Relaxed structures from a DFT study of the aqueous cleavage of the Si-N bond of Si(NH2)3-N(CH3)SiH3 (a cluster model of SiCN) by water; 3 further explicit waters

They can include metastable forms and fragments. Learned potentials proposed many of the starting structures.

The reactants' complex (1 C, 20 H, 4 N, 4 O and 2 Si atoms, singlet), relaxed in B3LYP-D4 in a continuum of water:
31
pbc="F F F"
C -2.312 -0.038 -1.565
N -1.728 -1.121 -0.74
Si -2.518 -2.652 -0.894
Si -0.317 -0.729 0.178
N 0.299 -2.062 1.088
N -0.541 0.536 1.345
N 0.837 -0.108 -0.954
O 0.449 2.599 -1.551
O 2.509 3.359 0.109
O 2.877 -1.133 2.05
O 1.984 1.532 2.178
H -3.41 -0.127 -1.614
H -2.092 0.951 -1.135
H -1.923 -0.05 -2.598
H -1.857 -3.66 -0.038
H -3.951 -2.536 -0.508
H -2.498 -3.129 -2.306
H -0.421 2.868 -1.218
H 0.536 -2.907 0.567
H 1.771 3.139 -0.514
H -1.028 0.268 2.202
H 1.783 0.047 -0.602
H 0.895 -0.594 -1.85
H 0.501 1.618 -1.37
H -0.973 1.393 0.996
H 2.697 -0.168 2.102
H 3.319 3.18 -0.392
H -0.223 -2.337 1.922
H 2.015 -1.504 1.742
H 2.236 2.16 1.463
H 1.086 1.203 1.907

The products' complex (1 C, 20 H, 4 N, 4 O and 2 Si atoms, singlet), relaxed in B3LYP-D4 in a continuum of water:
31
pbc="F F F"
C -1.835 -1.197 -2.326
N -0.455 -0.717 -2.168
Si 0.8 -1.273 -3.225
Si 0.2 -0.182 1.547
N 1.862 0.429 0.527
N 1.223 -0.468 2.908
N -1.338 -0.912 2.614
O -0.566 1.195 1.228
O 0.014 -1.462 0.484
O 0.623 3.369 2.089
O -0.557 2.147 -1.195
H -2.439 -0.903 -1.454
H -2.329 -0.804 -3.234
H -1.847 -2.297 -2.384
H 2.057 -0.603 -2.813
H 0.559 -0.991 -4.67
H 0.926 -2.745 -3.076
H 2.593 -0.285 0.456
H 1.62 0.697 -0.43
H 0.869 -0.712 3.828
H -1.442 2.504 -1.357
H -2.178 -0.903 2.032
H -1.55 -0.348 3.442
H 0.856 3.856 1.286
H -0.441 0.295 -1.982
H 2.287 1.257 0.955
H -0.075 -1.216 -0.477
H 0.17 2.528 1.755
H 2.189 -0.158 2.958
H -1.209 -1.878 2.931
H -0.587 1.778 -0.249

An intermediate (1 C, 20 H, 4 N, 4 O and 2 Si atoms, singlet), relaxed in B3LYP-D4 in a continuum of water:
31
pbc="F F F"
C -1.988 1.168 0.425
N -1.503 0.073 -0.433
Si -2.67 -0.777 -1.368
Si 0.09 -0.597 -0.111
N 0.325 -2.256 -0.508
N 0.722 -0.146 -1.988
N -0.482 -1.216 1.743
O 3.702 0.058 -0.138
O 1.299 2.835 -0.554
O 1.172 0.419 0.519
O 1.198 1.362 2.958
H -2.705 1.804 -0.118
H -1.153 1.81 0.741
H -2.496 0.81 1.341
H -3.694 0.187 -1.854
H -3.408 -1.84 -0.62
H -2.025 -1.431 -2.534
H 0.161 -3.026 0.132
H 0.659 -2.583 -1.409
H 0.192 -0.585 -2.746
H 1.707 -0.389 -2.131
H 0.269 -1.717 2.226
H -0.715 -0.418 2.339
H 1.262 1.917 -0.146
H 2.225 2.956 -0.805
H 4 -0.733 0.332
H 2.738 0.167 0.128
H -1.3 -1.832 1.737
H 0.651 0.865 -2.121
H 0.596 2.12 2.945
H 1.168 0.995 2.017

An intermediate (1 C, 20 H, 4 N, 4 O and 2 Si atoms, singlet), relaxed in B3LYP-D4 in a continuum of water:
31
pbc="F F F"
C -0.038 -2.736 -1.379
N 0.699 -1.859 -0.456
Si 2.194 -2.438 0.184
Si 0.141 -0.254 -0.028
N -0.405 0.791 -1.334
N -0.171 0.15 1.652
N -1.848 -0.938 -0.012
O 1.697 3.101 1.001
O -0.993 2.832 1.932
O 1.734 0.475 0.104
O -2.07 2.923 -0.64
H -0.529 -2.153 -2.175
H -0.814 -3.339 -0.873
H 0.641 -3.441 -1.884
H 3.402 -2.022 -0.587
H 2.4 -2.018 1.593
H 2.164 -3.926 0.148
H 0.343 1.261 -1.844
H -1.049 0.393 -2.017
H 0.667 0.254 2.222
H -0.848 -0.402 2.174
H -2.228 -1.202 -0.924
H -1.963 -1.756 0.593
H 0.786 3.153 1.363
H 1.754 2.173 0.672
H -0.763 1.865 1.865
H -1.446 3.006 1.076
H -2.466 -0.21 0.355
H 2.239 0.473 -0.72
H -1.774 3.674 -1.176
H -1.454 2.172 -0.886

An intermediate (1 C, 20 H, 4 N, 4 O and 2 Si atoms, singlet), relaxed in B3LYP-D4 in a continuum of water:
31
pbc="F F F"
C -2.419 1.336 0.736
N -1.491 0.196 0.505
Si -1.916 -1.314 1.397
Si 0.507 0.547 0.615
N 0.37 1.176 2.207
N 0.417 1.459 -0.843
N 2.461 0.825 0.637
O 0.723 -1.101 0.525
O 3.21 -0.667 -1.806
O -1.511 -0.923 -2.222
O 0.899 -1.895 -1.915
H -2.506 1.548 1.811
H -3.422 1.11 0.347
H -2.038 2.236 0.236
H -3.366 -1.197 1.7
H -1.184 -1.4 2.673
H -1.711 -2.494 0.538
H -0.509 1.379 2.67
H 1.145 1.629 2.682
H -0.448 1.7 -1.315
H 1.193 2.006 -1.201
H 2.329 -1.162 -1.906
H 2.765 1.803 0.664
H 2.896 0.356 1.435
H 0.79 -1.48 -0.425
H 2.862 0.392 -0.216
H 3.284 -0.119 -2.601
H -1.574 -0.079 -0.495
H -2.135 -1.662 -2.252
H -0.593 -1.353 -2.143
H 0.974 -2.852 -2.039

An intermediate (1 C, 20 H, 4 N, 4 O and 2 Si atoms, singlet), relaxed in B3LYP-D4 in a continuum of water:
31
pbc="F F F"
C -2.491 -0.274 -0.61
N -1.468 -0.773 0.36
Si -1.471 -2.582 0.5
Si 0.365 -0.083 0.13
N 1.536 -1.34 0.314
N 0.337 -0.324 -1.675
N 0.472 1.656 -0.057
O 2.808 0.515 -2.634
O -1.567 1.774 2.987
O 3.238 2.15 -0.289
O 0.346 0.199 1.907
H -3.499 -0.466 -0.219
H -2.36 0.806 -0.758
H -2.377 -0.781 -1.576
H -0.872 -3.13 -0.73
H -0.736 -2.943 1.725
H -2.893 -2.984 0.604
H 1.986 -1.786 -0.479
H 1.989 -1.572 1.192
H -0.334 0.24 -2.195
H 0.215 -1.286 -1.992
H 0.181 2.072 -0.94
H 0.189 2.249 0.72
H 3.106 1.105 -1.913
H 1.912 0.193 -2.309
H -2.109 2.034 2.227
H -1.735 -0.408 1.282
H 2.256 2.021 -0.162
H 3.344 3.097 -0.467
H -0.852 1.203 2.599
H 0.484 -0.582 2.459
